Relaxed structures: P213 CoSi(110) on F-43m CdSe(110)

3 cells of CoSi(110) on 3 of CdSe(110), with [1-11] along [1-1-2]; the film is strained by −1.2% and −1.2% in the plane and +1.1% along its normal. The learned potential PET-MAD placed the film on the substrate, for up to three pairs of terminations. DFT then relaxed up to 6 Å on each side of the interface, with the rest of the substrate held and the rest of the film rigid, and the same atoms of each slab alone.

The interface (33 Cd, 48 Co, 33 Se and 48 Si atoms), relaxed in r2SCAN+rVV10:
162
Lattice="4.3211 6.1109 0 -8.6421 6.1109 0 0 0 50.4" pbc="T T F"
Se -2.155 1.693 7.517
Se -6.476 7.804 7.517
Se -2.155 7.804 7.517
Cd 0.005 0.479 8.249
Cd -4.316 6.59 8.249
Cd 0.005 6.59 8.249
Cd -2.156 3.071 9.742
Cd 2.165 3.071 9.742
Cd -2.156 9.182 9.742
Se -4.318 4.598 9.911
Se 0.003 4.598 9.911
Se -4.318 10.708 9.911
Se -2.156 1.574 11.979
Se -6.477 7.685 11.979
Se -2.156 7.685 11.979
Cd 0.005 0.041 12.068
Cd -4.316 6.152 12.068
Cd 0.005 6.152 12.068
Cd -2.16 3.055 14.174
Cd 2.16 3.055 14.174
Se -4.321 4.583 14.174
Se 0 4.583 14.174
Cd -2.16 9.166 14.174
Se -4.321 10.694 14.174
Cd 0 0 16.334
Se -2.161 1.528 16.334
Cd -4.321 6.111 16.334
Cd 0 6.111 16.334
Se -6.482 7.639 16.334
Se -2.161 7.639 16.334
Cd -2.16 3.055 18.495
Cd 2.16 3.055 18.495
Se -4.321 4.583 18.495
Se 0 4.583 18.495
Cd -2.16 9.166 18.495
Se -4.321 10.694 18.495
Cd 0 0 20.655
Se -2.16 1.528 20.655
Cd -4.321 6.111 20.655
Cd 0 6.111 20.655
Se -6.482 7.639 20.655
Se -2.161 7.639 20.655
Cd -2.16 3.055 22.816
Cd 2.16 3.055 22.816
Se -4.321 4.583 22.816
Se 0 4.583 22.816
Cd -2.16 9.166 22.816
Se -4.321 10.694 22.816
Cd 4.204 6.157 24.935
Se -2.124 7.534 24.887
Se -6.585 7.583 24.915
Cd -4.378 6.139 24.971
Cd 0.079 6.074 25.008
Se -2.188 1.647 25.05
Se -4.538 10.276 26.647
Cd -2.091 9.268 26.834
Cd -2.099 3.437 26.999
Cd 1.819 2.875 27.158
Se -4.355 4.727 27.203
Se 0.073 4.836 27.354
Se -7.047 7.027 28.908
Cd -4.289 10.85 29.109
Se -2.177 7.986 29.22
Se -2.015 1.832 29.272
Cd 0.028 6.505 29.584
Cd -4.764 5.947 29.669
Si -2.927 4.655 31.013
Si 2.879 6.603 31.024
Si -4.507 8.827 31.053
Si -7.404 6.794 31.369
Si -1.655 8.851 31.439
Co -1.631 2.882 31.494
Co -3.095 7.047 31.465
Si -0.28 4.655 31.552
Co -4.463 11.051 31.588
Co 0.937 2.775 32.236
Co -6.268 4.846 32.208
Co -0.541 6.832 32.205
Co -4.08 3.348 32.449
Co 1.691 5.371 32.428
Co -5.51 7.419 32.442
Si -4.291 5.629 33.01
Si 1.43 7.649 32.983
Co -0.683 0.924 33.075
Co -2.118 4.962 33.101
Co -3.544 9.082 33.078
Si -5.755 9.688 33.053
Si -2.235 7.207 33.631
Si -0.783 3.117 33.661
Si -3.63 11.293 33.685
Si -0.047 5.673 34.053
Si -7.233 7.72 34.06
Si -1.46 9.764 34.052
Si -3.204 3.69 34.644
Si 2.557 5.747 34.636
Si -4.63 7.777 34.643
Co -0.185 7.958 34.646
Co 1.262 3.905 34.663
Co -5.935 5.941 34.655
Co -1.932 1.802 35.285
Co -3.366 5.88 35.287
Co -4.806 9.955 35.29
Co -2.639 8.437 35.542
Co -1.2 4.352 35.557
Co -8.404 6.401 35.555
Si 0.035 2.551 36.199
Co -4.986 3.98 36.198
Co 0.773 6.016 36.2
Si -1.405 6.628 36.187
Co -6.428 8.057 36.198
Si -2.84 10.701 36.196
Si 2.112 4.157 36.795
Si -5.09 6.194 36.795
Si 0.672 8.231 36.795
Si -2.928 4.663 37.188
Si 2.834 6.7 37.188
Si -4.368 8.737 37.188
Co -1.616 2.88 37.76
Si -0.314 4.723 37.762
Si -7.516 6.76 37.762
Co -3.056 6.954 37.76
Si -1.754 8.797 37.762
Co -4.497 11.028 37.76
Co 0.957 2.83 38.4
Co -6.245 4.867 38.4
Co -0.483 6.904 38.4
Co -4.073 3.337 38.653
Co 1.689 5.374 38.653
Co -5.513 7.411 38.653
Co -0.674 0.923 39.301
Co -2.114 4.997 39.301
Si -4.264 5.616 39.331
Si 1.497 7.653 39.331
Co -3.554 9.071 39.301
Si -5.705 9.69 39.331
Si -0.789 3.124 39.907
Si -2.229 7.198 39.907
Si -3.67 11.272 39.907
Si -0.038 5.685 40.272
Si -7.24 7.722 40.272
Si -1.479 9.759 40.272
Co 1.275 3.905 40.791
Co -5.927 5.942 40.791
Co -0.165 7.979 40.791
Si -3.161 3.724 41.017
Si 2.6 5.761 41.017
Si -4.601 7.798 41.017
Co -1.945 1.82 41.533
Co -3.385 5.894 41.533
Co -4.826 9.967 41.533
Co -1.128 4.362 41.716
Co -8.329 6.399 41.716
Co -2.568 8.436 41.716
Si 0.026 2.519 42.398
Co -5.006 3.998 42.359
Co 0.756 6.035 42.359
Si -1.414 6.593 42.398
Co -6.446 8.072 42.359
Si -2.855 10.667 42.398
Si 1.989 4.161 42.94
Si -5.213 6.198 42.94
Si 0.549 8.235 42.94

The strained slab of P213 CoSi(110) alone (48 Co and 48 Si atoms), relaxed in r2SCAN+rVV10:
96
Lattice="4.3211 6.1109 0 -8.6421 6.1109 0 0 0 25.6" pbc="T T F"
Si -2.847 4.751 6.785
Si 2.915 6.788 6.785
Si -4.287 8.825 6.785
Si -0.271 4.701 7.33
Si -7.473 6.738 7.33
Si -1.711 8.775 7.33
Co -1.621 2.908 7.394
Co -3.061 6.982 7.394
Co -4.501 11.056 7.394
Co 0.896 2.774 8.031
Co -6.306 4.811 8.031
Co -0.544 6.848 8.031
Co -4.059 3.356 8.204
Co 1.702 5.393 8.204
Co -5.499 7.43 8.204
Si -4.331 5.611 8.776
Si 1.431 7.648 8.776
Si -5.771 9.685 8.776
Co -0.692 0.927 8.944
Co -2.132 5.001 8.944
Co -3.573 9.075 8.944
Si -0.782 3.14 9.488
Si -2.222 7.215 9.488
Si -3.663 11.288 9.488
Si -0.03 5.686 9.859
Si -7.232 7.723 9.859
Si -1.47 9.761 9.859
Si -3.209 3.695 10.44
Si 2.552 5.732 10.44
Si -4.649 7.769 10.44
Co 1.257 3.901 10.464
Co -5.945 5.938 10.464
Co -0.184 7.975 10.464
Co -1.933 1.802 11.105
Co -3.373 5.876 11.105
Co -4.814 9.95 11.105
Co -1.206 4.366 11.371
Co -8.408 6.403 11.371
Co -2.647 8.44 11.371
Si 0.03 2.558 12.009
Co -4.997 3.981 12.003
Co 0.765 6.018 12.003
Si -1.41 6.632 12.009
Co -6.437 8.055 12.003
Si -2.851 10.706 12.009
Si 2.103 4.157 12.607
Si -5.099 6.194 12.607
Si 0.663 8.231 12.607
Si -2.937 4.664 13.001
Si 2.825 6.701 13.001
Si -4.377 8.738 13.001
Co -1.625 2.881 13.573
Si -0.323 4.724 13.575
Si -7.525 6.761 13.575
Co -3.065 6.955 13.573
Si -1.763 8.797 13.575
Co -4.506 11.029 13.573
Co 0.948 2.831 14.213
Co -6.254 4.868 14.213
Co -0.493 6.905 14.213
Co -4.082 3.338 14.465
Co 1.68 5.375 14.465
Co -5.522 7.412 14.465
Co -0.683 0.923 15.113
Co -2.123 4.997 15.113
Si -4.273 5.616 15.144
Si 1.488 7.653 15.144
Co -3.564 9.071 15.113
Si -5.714 9.69 15.144
Si -0.798 3.125 15.72
Si -2.238 7.199 15.72
Si -3.679 11.273 15.72
Si -0.047 5.686 16.084
Si -7.249 7.723 16.084
Si -1.488 9.76 16.084
Co 1.266 3.906 16.604
Co -5.936 5.943 16.604
Co -0.174 7.98 16.604
Si -3.17 3.724 16.83
Si 2.591 5.761 16.83
Si -4.61 7.798 16.83
Co -1.954 1.82 17.346
Co -3.394 5.894 17.346
Co -4.835 9.968 17.346
Co -1.137 4.363 17.529
Co -8.338 6.4 17.529
Co -2.577 8.437 17.529
Si 0.017 2.519 18.211
Co -5.015 3.998 18.172
Co 0.746 6.035 18.172
Si -1.423 6.593 18.211
Co -6.455 8.072 18.172
Si -2.864 10.667 18.211
Si 1.98 4.161 18.753
Si -5.222 6.198 18.753
Si 0.54 8.235 18.753
